Relaxed structures from a DFT study of gaseous Rh(Me-amd)(C2H4)2; name: (N,N'-dimethylacetamidinato)bis(ethylene)rhodium

They can include metastable forms and fragments. An ion may have rearranged or come apart. Learned potentials proposed many of the starting structures.

The neutral form of Rh(Me-amd)(C2H4)2 (8 C, 17 H, 2 N and 1 Rh atoms, singlet), relaxed in ωB97X-D3(BJ):
28
pbc="F F F"
Rh 0.518 -0.551 0.451
C -0.753 -0.786 -2.526
N -0.858 -0.598 -1.097
C -1.407 0.501 -0.579
C -2.108 1.554 -1.395
N -1.195 0.582 0.735
C -1.494 1.782 1.482
H -1.745 -0.914 -2.996
H -0.185 -1.708 -2.722
H -0.235 0.043 -3.045
H -1.365 2.25 -1.817
H -2.81 2.134 -0.783
H -2.655 1.1 -2.233
H -2.581 1.974 1.529
H -1.003 2.689 1.08
H -1.148 1.649 2.518
C 2.221 -1.198 -0.611
C 1.592 -2.304 -0.032
H 2.053 -0.951 -1.666
H 3.161 -0.817 -0.199
H 2.028 -2.797 0.843
H 0.909 -2.929 -0.618
C 1.146 -0.701 2.463
C 1.763 0.402 1.863
H 0.246 -0.573 3.075
H 1.717 -1.611 2.669
H 2.824 0.367 1.599
H 1.363 1.412 2.011

The cation of Rh(Me-amd)(C2H4)2 (8 C, 17 H, 2 N and 1 Rh atoms, charge +1, doublet), relaxed in ωB97X-D3(BJ):
28
pbc="F F F"
Rh 0.569 -0.529 0.242
C -1.252 -0.485 -2.433
N -0.829 -0.064 -1.116
C -1.142 1.085 -0.52
C -2.183 2.071 -0.941
N -0.354 1.213 0.552
C -0.567 2.172 1.613
H -1.097 -1.568 -2.535
H -0.677 0.027 -3.224
H -2.323 -0.286 -2.593
H -1.716 3.053 -1.111
H -2.931 2.19 -0.142
H -2.692 1.76 -1.861
H -0.792 3.17 1.205
H 0.345 2.257 2.22
H -1.4 1.87 2.272
C 1.781 -1.819 -1.11
C 1.086 -2.631 -0.246
H 1.386 -1.579 -2.102
H 2.838 -1.589 -0.947
H 1.581 -3.094 0.613
H 0.117 -3.055 -0.53
C 2.233 -0.497 1.707
C 1.097 -0.891 2.373
H 2.994 -1.224 1.411
H 2.541 0.555 1.695
H 0.477 -0.167 2.91
H 0.909 -1.945 2.599

The anion of Rh(Me-amd)(C2H4)2 (8 C, 17 H, 2 N and 1 Rh atoms, charge -1, doublet), relaxed in ωB97X-D3(BJ):
28
pbc="F F F"
Rh -1.291 0.512 -0.064
C -0.156 -2.564 -1.088
N -0.038 -1.241 -0.549
C 1.117 -0.77 -0.104
C 2.378 -1.618 -0.166
N 1.07 0.453 0.383
C 2.229 1.115 0.914
H 0.086 -3.37 -0.358
H 0.484 -2.745 -1.981
H -1.197 -2.73 -1.407
H 2.587 -1.921 -1.205
H 2.246 -2.543 0.419
H 3.258 -1.088 0.222
H 3.049 1.259 0.174
H 2.68 0.606 1.795
H 1.938 2.123 1.254
C -1.686 2.299 -1.089
C -0.995 1.4 -1.958
H -2.759 2.486 -1.247
H -1.156 3.155 -0.65
H 0.073 1.546 -2.162
H -1.544 0.894 -2.765
C -1.76 -0.208 1.866
C -2.245 1.126 1.699
H -2.469 -1.048 1.856
H -0.851 -0.392 2.452
H -1.724 1.965 2.182
H -3.325 1.298 1.578
